Relaxed surfaces of Fe4Ga2O9 (Cc)

Miller indices refer to the conventional cell with roughly a = 9.5 Å, b = 5.0 Å, c = 12.5 Å, beta = 93.9°. A slab's termination, or an adsorbate's site, needn't be the most stable one. Unless it was free, the lattice is the bulk crystal's, which may come from another functional.

A (010) slab with H added as an adsorbate (24 Fe, 12 Ga, 1 H and 54 O atoms, net moment 1 μB), relaxed in r2SCAN+U with the first 30 atoms held:
91
Lattice="9.554 0 0 -0.7921 12.4719 0 0 0 21.1727" pbc="T T F"
O 9.228 1.625 5.919
O 5.728 5.832 5.879
O 2.205 10.045 5.935
O 4.036 0.468 6.108
O 4.887 2.852 6.117
O 1.407 7.024 6.14
O 6.583 8.754 6.121
O 7.442 11.167 6.093
O 0.584 4.608 6.151
Fe 9.399 0.037 6.779
Fe 3.202 2.116 6.84
Fe 8.999 3.204 6.771
Fe 5.981 4.27 6.774
Ga 5.536 7.376 6.81
Fe 2.484 8.448 6.783
Ga 2.149 11.62 6.826
Ga 5.66 1.265 6.922
Ga 2.203 5.446 6.928
Fe -0.279 6.231 6.898
Fe 8.284 9.549 6.877
Fe 5.804 10.398 6.862
O 1.799 0.773 7.426
O 7.081 2.452 7.452
O 7.858 4.969 7.475
O 3.637 6.645 7.455
O 4.388 9.14 7.453
O 0.103 10.789 7.493
O 2.704 3.782 7.694
O 8.758 7.889 7.705
O 5.333 12.083 7.73
O 4.399 1.723 8.443
O 0.945 5.837 8.497
O 7.029 10 8.481
O 8.777 0.376 8.625
O 0.078 2.863 8.604
O 5.351 4.587 8.61
O 6.159 7.076 8.612
O 2.64 11.171 8.61
O 1.846 8.667 8.65
Ga 1.055 1.205 9.156
Fe 7.812 2.087 9.236
Ga 7.123 5.387 9.209
Fe 4.355 6.26 9.232
Fe 3.669 9.56 9.214
Fe 0.883 10.401 9.199
Fe 4.703 0.031 9.422
Fe 4.054 3.33 9.41
Fe 7.439 8.324 9.42
Ga 6.659 11.663 9.407
Fe 1.263 4.159 9.481
Ga 0.656 7.428 9.505
O 2.227 2.456 10.046
O 6.559 0.845 10.095
O 3.067 5.023 10.058
O 8.372 6.61 10.055
O -0.31 9.092 10.076
O 4.938 10.765 10.092
O 7.412 3.766 10.21
O 3.999 7.91 10.223
O 0.571 12.095 10.19
O 9.114 1.668 10.969
O 5.716 5.858 10.955
O 2.289 10.046 11.046
O 4.766 2.946 11.202
O 0.464 4.551 11.178
O 6.687 8.689 11.227
O 7.425 11.206 11.189
O 1.403 7.007 11.258
O 4.021 0.48 11.477
Fe 0.092 0.009 11.729
Ga 5.803 1.237 11.786
Fe 8.651 3.311 11.796
Fe 6.185 4.179 11.816
Ga 5.252 7.492 11.758
Fe 2.799 8.373 11.818
Fe 5.647 10.405 11.798
Ga 1.782 11.716 11.802
Fe 2.83 2.22 11.908
Ga 2.56 5.407 11.852
Fe 8.993 6.261 11.893
Fe 8.629 9.433 11.899
O 1.693 0.826 12.548
O 0.148 10.865 12.546
O 6.922 2.505 12.579
O 7.822 4.927 12.597
O 3.637 6.736 12.588
O 4.521 9.111 12.567
O 2.591 3.837 12.748
O 8.831 7.854 12.758
O 5.386 12.117 12.849
H 5.99 12.298 13.576

A (010) slab with H added as an adsorbate (24 Fe, 12 Ga, 1 H and 54 O atoms, net moment 1 μB), relaxed in r2SCAN+U with the first 30 atoms held:
91
Lattice="9.554 0 0 -0.7921 12.4719 0 0 0 21.1727" pbc="T T F"
O 9.228 1.625 5.919
O 5.728 5.832 5.879
O 2.205 10.045 5.935
O 4.036 0.468 6.108
O 4.887 2.852 6.117
O 1.407 7.024 6.14
O 6.583 8.754 6.121
O 7.442 11.167 6.093
O 0.584 4.608 6.151
Fe 9.399 0.037 6.779
Fe 3.202 2.116 6.84
Fe 8.999 3.204 6.771
Fe 5.981 4.27 6.774
Ga 5.536 7.376 6.81
Fe 2.484 8.448 6.783
Ga 2.149 11.62 6.826
Ga 5.66 1.265 6.922
Ga 2.203 5.446 6.928
Fe -0.279 6.231 6.898
Fe 8.284 9.549 6.877
Fe 5.804 10.398 6.862
O 1.799 0.773 7.426
O 7.081 2.452 7.452
O 7.858 4.969 7.475
O 3.637 6.645 7.455
O 4.388 9.14 7.453
O 0.103 10.789 7.493
O 2.704 3.782 7.694
O 8.758 7.889 7.705
O 5.333 12.083 7.73
O 4.408 1.66 8.468
O 0.951 5.846 8.494
O 7.038 9.993 8.477
O 8.791 0.359 8.63
O 0.089 2.862 8.591
O 5.345 4.557 8.611
O 6.151 7.057 8.608
O 1.842 8.691 8.635
O 2.706 11.219 8.596
Ga 1.051 1.192 9.217
Fe 7.848 2.08 9.232
Ga 7.12 5.379 9.209
Fe 4.353 6.245 9.23
Fe 3.657 9.53 9.223
Fe 0.881 10.416 9.213
Fe 4.054 3.313 9.425
Fe 7.415 8.314 9.444
Fe 3.992 12.454 9.387
Fe 1.271 4.158 9.466
Ga 0.632 7.447 9.483
Ga 6.786 11.609 9.481
O 2.253 2.473 10.047
O 8.363 6.607 10.047
O 4.957 10.762 10.047
O 6.593 0.796 10.067
O 3.073 5.012 10.06
O -0.328 9.104 10.063
O 7.421 3.757 10.2
O 3.976 7.888 10.214
O 0.622 12.083 10.168
O 9.191 1.698 10.929
O 5.701 5.829 10.958
O 2.303 10.037 10.974
O 4.141 0.354 11.187
O 4.77 2.911 11.23
O 0.492 4.58 11.168
O 1.374 7.037 11.244
O 6.62 8.646 11.197
O 7.394 11.114 11.248
Ga 1.774 11.733 11.733
Ga 5.833 1.226 11.756
Fe 8.692 3.316 11.774
Fe 6.216 4.171 11.821
Ga 2.506 5.421 11.839
Ga 5.215 7.469 11.758
Fe 2.77 8.383 11.817
Fe 5.615 10.39 11.797
Fe 0.074 0.062 11.894
Fe 2.867 2.287 11.929
Fe 8.976 6.298 11.893
Fe 8.646 9.499 11.9
O 6.962 2.483 12.547
O 1.977 0.825 12.62
O 7.837 4.923 12.588
O 3.6 6.741 12.577
O 4.481 9.111 12.562
O 0.21 10.853 12.554
O 8.781 7.888 12.738
O 2.577 3.883 12.778
O 5.327 12.127 12.847
H 5.91 12.311 13.592

A (010) slab with H added as an adsorbate (24 Fe, 12 Ga, 1 H and 54 O atoms, net moment 1 μB), relaxed in r2SCAN+U with the first 30 atoms held:
91
Lattice="9.554 0 0 -0.7921 12.4719 0 0 0 21.1727" pbc="T T F"
O 9.228 1.625 5.919
O 5.728 5.832 5.879
O 2.205 10.045 5.935
O 4.036 0.468 6.108
O 4.887 2.852 6.117
O 1.407 7.024 6.14
O 6.583 8.754 6.121
O 7.442 11.167 6.093
O 0.584 4.608 6.151
Fe 9.399 0.037 6.779
Fe 3.202 2.116 6.84
Fe 8.999 3.204 6.771
Fe 5.981 4.27 6.774
Ga 5.536 7.376 6.81
Fe 2.484 8.448 6.783
Ga 2.149 11.62 6.826
Ga 5.66 1.265 6.922
Ga 2.203 5.446 6.928
Fe -0.279 6.231 6.898
Fe 8.284 9.549 6.877
Fe 5.804 10.398 6.862
O 1.799 0.773 7.426
O 7.081 2.452 7.452
O 7.858 4.969 7.475
O 3.637 6.645 7.455
O 4.388 9.14 7.453
O 0.103 10.789 7.493
O 2.704 3.782 7.694
O 8.758 7.889 7.705
O 5.333 12.083 7.73
O 4.392 1.66 8.466
O 0.949 5.849 8.498
O 7.031 10.001 8.476
O 8.779 0.388 8.612
O 0.078 2.869 8.6
O 5.344 4.564 8.607
O 6.162 7.073 8.615
O 1.854 8.69 8.636
O 2.687 11.233 8.609
Ga 1.049 1.212 9.167
Fe 7.824 2.097 9.23
Ga 7.126 5.404 9.211
Fe 4.368 6.262 9.232
Fe 3.662 9.537 9.221
Fe 0.858 10.376 9.223
Fe 4.049 3.332 9.408
Ga 6.741 11.643 9.423
Fe 3.965 12.464 9.401
Fe 1.257 4.175 9.48
Ga 0.628 7.445 9.503
Fe 7.455 8.35 9.497
O 6.537 0.835 10.043
O 2.238 2.473 10.028
O 3.073 5.018 10.059
O 8.365 6.602 10.068
O -0.32 9.081 10.058
O 4.953 10.782 10.061
O 7.403 3.758 10.199
O 3.986 7.902 10.218
O 0.571 12.094 10.168
O 9.141 1.654 10.954
O 5.696 5.84 10.962
O 2.283 10.043 10.968
O 4.094 0.367 11.227
O 4.744 2.908 11.218
O 0.462 4.534 11.172
O 1.404 7.02 11.249
O 6.634 8.671 11.233
O 7.414 11.273 11.18
Fe -0.672 12.458 11.742
Ga 5.822 1.219 11.761
Fe 8.656 3.298 11.788
Fe 6.189 4.17 11.818
Ga 2.541 5.455 11.841
Ga 5.231 7.49 11.768
Fe 2.78 8.394 11.819
Fe 5.689 10.381 11.79
Ga 1.805 11.721 11.752
Fe 2.837 2.31 11.894
Fe 8.976 6.239 11.925
Fe 8.725 9.371 12.087
O 1.825 0.865 12.504
O 4.478 9.152 12.544
O 6.93 2.466 12.555
O 7.804 4.865 12.605
O 3.631 6.763 12.596
O 0.217 10.949 12.568
O 2.583 3.9 12.759
O 5.321 12.113 12.836
O 8.787 7.71 12.894
H 5.902 12.301 13.581

A (010) slab with H added as an adsorbate (24 Fe, 12 Ga, 1 H and 54 O atoms, net moment 1 μB), relaxed in r2SCAN+U with the first 30 atoms held:
91
Lattice="9.554 0 0 -0.7921 12.4719 0 0 0 21.1727" pbc="T T F"
O 9.228 1.625 5.919
O 5.728 5.832 5.879
O 2.205 10.045 5.935
O 4.036 0.468 6.108
O 4.887 2.852 6.117
O 1.407 7.024 6.14
O 6.583 8.754 6.121
O 7.442 11.167 6.093
O 0.584 4.608 6.151
Fe 9.399 0.037 6.779
Fe 3.202 2.116 6.84
Fe 8.999 3.204 6.771
Fe 5.981 4.27 6.774
Ga 5.536 7.376 6.81
Fe 2.484 8.448 6.783
Ga 2.149 11.62 6.826
Ga 5.66 1.265 6.922
Ga 2.203 5.446 6.928
Fe -0.279 6.231 6.898
Fe 8.284 9.549 6.877
Fe 5.804 10.398 6.862
O 1.799 0.773 7.426
O 7.081 2.452 7.452
O 7.858 4.969 7.475
O 3.637 6.645 7.455
O 4.388 9.14 7.453
O 0.103 10.789 7.493
O 2.704 3.782 7.694
O 8.758 7.889 7.705
O 5.333 12.083 7.73
O 4.395 1.65 8.466
O 0.957 5.846 8.492
O 7.04 9.999 8.476
O 8.787 0.374 8.623
O 0.093 2.855 8.587
O 5.347 4.549 8.614
O 6.161 7.068 8.598
O 1.844 8.688 8.635
O 2.687 11.224 8.612
Ga 1.049 1.21 9.166
Fe 7.834 2.107 9.242
Fe 4.374 6.234 9.236
Fe 3.664 9.529 9.218
Fe 0.878 10.394 9.196
Ga 7.116 5.365 9.26
Fe 4.07 3.305 9.45
Fe 7.436 8.303 9.42
Ga 6.75 11.639 9.437
Fe 3.972 12.467 9.405
Fe 1.266 4.159 9.472
Ga 0.64 7.432 9.492
O 2.237 2.454 10.038
O 4.965 10.766 10.049
O 6.557 0.811 10.058
O 3.091 4.998 10.068
O 8.384 6.622 10.057
O -0.317 9.109 10.061
O 7.464 3.752 10.185
O 4.003 7.9 10.207
O 0.568 12.083 10.172
O 5.753 5.877 10.919
O 9.156 1.672 10.968
O 2.294 10.007 10.981
O 4.101 0.294 11.218
O 4.692 2.811 11.242
O 0.517 4.566 11.171
O 1.402 7.03 11.238
O 6.679 8.714 11.213
O 7.437 11.228 11.222
Ga 5.26 7.48 11.74
Ga 1.814 11.683 11.736
Fe 0.142 0.04 11.752
Ga 5.831 1.262 11.762
Fe 8.586 3.36 11.799
Ga 2.506 5.398 11.84
Fe 2.8 8.348 11.81
Fe 5.639 10.405 11.79
Fe 2.826 2.28 11.91
Fe 9.017 6.278 11.913
Fe 8.639 9.453 11.893
Fe 6.107 4.218 11.968
O 1.832 0.797 12.53
O 4.517 9.107 12.547
O 0.185 10.88 12.525
O 6.958 2.467 12.589
O 3.63 6.721 12.558
O 7.943 4.961 12.679
O 2.582 3.858 12.79
O 8.853 7.897 12.759
O 5.321 12.124 12.827
H 5.9 12.319 13.57

A (010) slab with H added as an adsorbate (24 Fe, 12 Ga, 1 H and 54 O atoms, net moment 1 μB), relaxed in r2SCAN+U with the first 30 atoms held:
91
Lattice="9.554 0 0 -0.7921 12.4719 0 0 0 21.1727" pbc="T T F"
O 9.228 1.625 5.919
O 5.728 5.832 5.879
O 2.205 10.045 5.935
O 4.036 0.468 6.108
O 4.887 2.852 6.117
O 1.407 7.024 6.14
O 6.583 8.754 6.121
O 7.442 11.167 6.093
O 0.584 4.608 6.151
Fe 9.399 0.037 6.779
Fe 3.202 2.116 6.84
Fe 8.999 3.204 6.771
Fe 5.981 4.27 6.774
Ga 5.536 7.376 6.81
Fe 2.484 8.448 6.783
Ga 2.149 11.62 6.826
Ga 5.66 1.265 6.922
Ga 2.203 5.446 6.928
Fe -0.279 6.231 6.898
Fe 8.284 9.549 6.877
Fe 5.804 10.398 6.862
O 1.799 0.773 7.426
O 7.081 2.452 7.452
O 7.858 4.969 7.475
O 3.637 6.645 7.455
O 4.388 9.14 7.453
O 0.103 10.789 7.493
O 2.704 3.782 7.694
O 8.758 7.889 7.705
O 5.333 12.083 7.73
O 4.4 1.654 8.471
O 0.944 5.843 8.491
O 7.035 9.989 8.469
O 8.783 0.365 8.618
O 0.083 2.868 8.607
O 5.339 4.578 8.583
O 6.16 7.067 8.602
O 1.849 8.703 8.63
O 2.702 11.241 8.618
Ga 1.017 1.192 9.182
Ga 7.121 5.375 9.22
Fe 4.368 6.251 9.231
Fe 3.683 9.541 9.235
Fe 0.889 10.398 9.192
Fe 7.824 2.096 9.273
Fe 4.799 0.006 9.42
Fe 4.068 3.346 9.388
Fe 7.42 8.312 9.44
Fe 1.258 4.167 9.467
Ga 0.63 7.458 9.471
Ga 6.757 11.61 9.461
O 2.227 2.449 10.042
O 3.06 5.015 10.024
O 8.381 6.601 10.043
O 6.576 0.787 10.098
O -0.324 9.116 10.056
O 4.969 10.771 10.065
O 7.419 3.747 10.163
O 4.008 7.888 10.213
O 0.6 12.072 10.183
O 9.169 1.599 10.943
O 5.734 5.817 10.929
O 2.351 10.024 10.99
O 4.69 3.011 11.167
O 1.387 7.115 11.196
O 6.684 8.658 11.221
O 7.494 11.171 11.188
O 4.104 0.416 11.259
O 0.668 4.649 11.268
Fe 2.989 2.11 11.774
Fe 6.275 4.062 11.756
Ga 2.413 5.427 11.753
Ga 5.255 7.422 11.753
Fe 2.81 8.336 11.826
Ga 1.829 11.655 11.756
Fe -0.66 12.445 11.757
Ga 6.007 0.952 11.939
Fe 8.788 3.234 11.942
Fe 8.965 6.246 11.889
Fe 8.634 9.425 11.899
Fe 5.618 10.372 11.873
O 1.872 0.794 12.52
O 0.214 10.843 12.533
O 6.81 2.426 12.619
O 7.848 4.898 12.575
O 3.569 6.625 12.558
O 4.509 8.982 12.585
O 2.647 3.817 12.832
O 8.827 7.846 12.754
O 5.383 11.883 12.85
H 3.256 3.98 13.561

A (010) slab with H added as an adsorbate (24 Fe, 12 Ga, 1 H and 54 O atoms, net moment 1 μB), relaxed in r2SCAN+U with the first 30 atoms held:
91
Lattice="9.554 0 0 -0.7921 12.4719 0 0 0 21.1727" pbc="T T F"
O 9.228 1.625 5.919
O 5.728 5.832 5.879
O 2.205 10.045 5.935
O 4.036 0.468 6.108
O 4.887 2.852 6.117
O 1.407 7.024 6.14
O 6.583 8.754 6.121
O 7.442 11.167 6.093
O 0.584 4.608 6.151
Fe 9.399 0.037 6.779
Fe 3.202 2.116 6.84
Fe 8.999 3.204 6.771
Fe 5.981 4.27 6.774
Ga 5.536 7.376 6.81
Fe 2.484 8.448 6.783
Ga 2.149 11.62 6.826
Ga 5.66 1.265 6.922
Ga 2.203 5.446 6.928
Fe -0.279 6.231 6.898
Fe 8.284 9.549 6.877
Fe 5.804 10.398 6.862
O 1.799 0.773 7.426
O 7.081 2.452 7.452
O 7.858 4.969 7.475
O 3.637 6.645 7.455
O 4.388 9.14 7.453
O 0.103 10.789 7.493
O 2.704 3.782 7.694
O 8.758 7.889 7.705
O 5.333 12.083 7.73
O 4.411 1.616 8.453
O 0.96 5.829 8.497
O 7.032 10.002 8.473
O 8.765 0.369 8.613
O 0.095 2.861 8.592
O 5.421 4.605 8.627
O 6.151 7.086 8.619
O 1.84 8.681 8.63
O 2.679 11.21 8.614
Ga 1.027 1.176 9.182
Fe 7.826 2.085 9.223
Ga 7.136 5.374 9.206
Fe 4.377 6.208 9.216
Fe 3.675 9.526 9.233
Fe 0.877 10.381 9.189
Fe 4.752 0.001 9.434
Fe 1.393 4.105 9.379
Ga 0.611 7.444 9.449
Fe 7.398 8.33 9.444
Fe 4.157 3.243 9.518
Ga 6.714 11.629 9.45
O 8.369 6.603 10.045
O 6.565 0.839 10.09
O 2.231 2.4 10.063
O 3.129 4.966 10.08
O -0.343 9.106 10.062
O 4.946 10.781 10.061
O 7.489 3.761 10.225
O 3.997 7.863 10.218
O 0.516 12.039 10.178
O 9.202 1.641 10.91
O 5.74 5.818 11.047
O 2.29 9.982 10.977
O 3.934 0.337 11.146
O 0.667 4.556 11.214
O 1.346 7.06 11.206
O 6.662 8.697 11.219
O 7.428 11.22 11.216
O 4.904 2.751 11.563
Ga 1.763 11.627 11.732
Fe 0.106 -0.001 11.77
Fe 2.996 2.037 11.777
Fe 8.809 3.319 11.766
Ga 2.422 5.42 11.752
Ga 5.243 7.484 11.753
Fe 2.787 8.335 11.824
Ga 6.087 1.21 11.92
Fe 6.323 4.15 11.856
Fe 9.008 6.334 11.883
Fe 8.567 9.456 11.884
Fe 5.548 10.514 11.897
O 1.804 0.78 12.542
O 0.158 10.844 12.533
O 7.239 2.512 12.607
O 7.947 4.943 12.588
O 3.536 6.666 12.577
O 4.483 9.058 12.569
O 2.647 3.816 12.8
O 8.801 7.896 12.773
O 5.272 12.095 12.78
H 3.258 3.962 13.531

A (010) slab (24 Fe, 12 Ga and 54 O atoms), relaxed in r2SCAN+U with the first 30 atoms held:
90
Lattice="9.554 0 0 -0.7921 12.4719 0 0 0 21.1727" pbc="T T F"
O 9.228 1.625 5.919
O 5.728 5.832 5.879
O 2.205 10.045 5.935
O 4.036 0.468 6.108
O 4.887 2.852 6.117
O 1.407 7.024 6.14
O 6.583 8.754 6.121
O 7.442 11.167 6.093
O 0.584 4.608 6.151
Fe 9.399 0.037 6.779
Fe 3.202 2.116 6.84
Fe 8.999 3.204 6.771
Fe 5.981 4.27 6.774
Ga 5.536 7.376 6.81
Fe 2.484 8.448 6.783
Ga 2.149 11.62 6.826
Ga 5.66 1.265 6.922
Ga 2.203 5.446 6.928
Fe -0.279 6.231 6.898
Fe 8.284 9.549 6.877
Fe 5.804 10.398 6.862
O 1.799 0.773 7.426
O 7.081 2.452 7.452
O 7.858 4.969 7.475
O 3.637 6.645 7.455
O 4.388 9.14 7.453
O 0.103 10.789 7.493
O 2.704 3.782 7.694
O 8.758 7.889 7.705
O 5.333 12.083 7.73
O 4.4 1.659 8.463
O 0.954 5.841 8.493
O 7.037 9.994 8.472
O 8.778 0.371 8.621
O 0.082 2.859 8.6
O 5.351 4.558 8.609
O 6.161 7.063 8.604
O 1.848 8.688 8.636
O 2.687 11.235 8.614
Ga 1.048 1.198 9.171
Fe 7.824 2.082 9.23
Ga 7.127 5.386 9.216
Fe 4.363 6.246 9.232
Fe 3.679 9.547 9.234
Fe 0.883 10.392 9.201
Fe 4.76 0.01 9.435
Fe 4.075 3.311 9.434
Fe 7.428 8.318 9.436
Fe 1.279 4.156 9.467
Ga 0.652 7.434 9.497
Ga 6.732 11.621 9.451
O 2.244 2.452 10.032
O 8.381 6.607 10.047
O 6.558 0.826 10.063
O 3.082 4.999 10.053
O -0.313 9.094 10.068
O 4.956 10.793 10.058
O 7.432 3.757 10.195
O 4.004 7.894 10.206
O 0.56 12.077 10.175
O 5.73 5.847 10.937
O 9.154 1.652 10.964
O 2.309 10.018 10.975
O 4.035 0.409 11.213
O 4.783 2.905 11.214
O 0.497 4.552 11.174
O 1.403 7.008 11.243
O 6.686 8.688 11.214
O 7.463 11.204 11.192
Ga 5.266 7.5 11.746
Ga 1.809 11.681 11.74
Fe 8.68 3.312 11.791
Fe 6.199 4.16 11.803
Ga 2.546 5.385 11.842
Fe 2.808 8.351 11.828
Fe -0.675 12.466 11.771
Ga 5.932 1.137 11.858
Fe 2.879 2.212 11.884
Fe 9.002 6.272 11.889
Fe 8.603 9.44 11.895
Fe 5.587 10.505 11.893
O 1.804 0.786 12.528
O 6.977 2.517 12.546
O 0.188 10.843 12.517
O 7.837 4.929 12.574
O 3.641 6.703 12.561
O 4.492 9.088 12.551
O 2.602 3.81 12.732
O 8.831 7.861 12.748
O 5.333 12.066 12.789
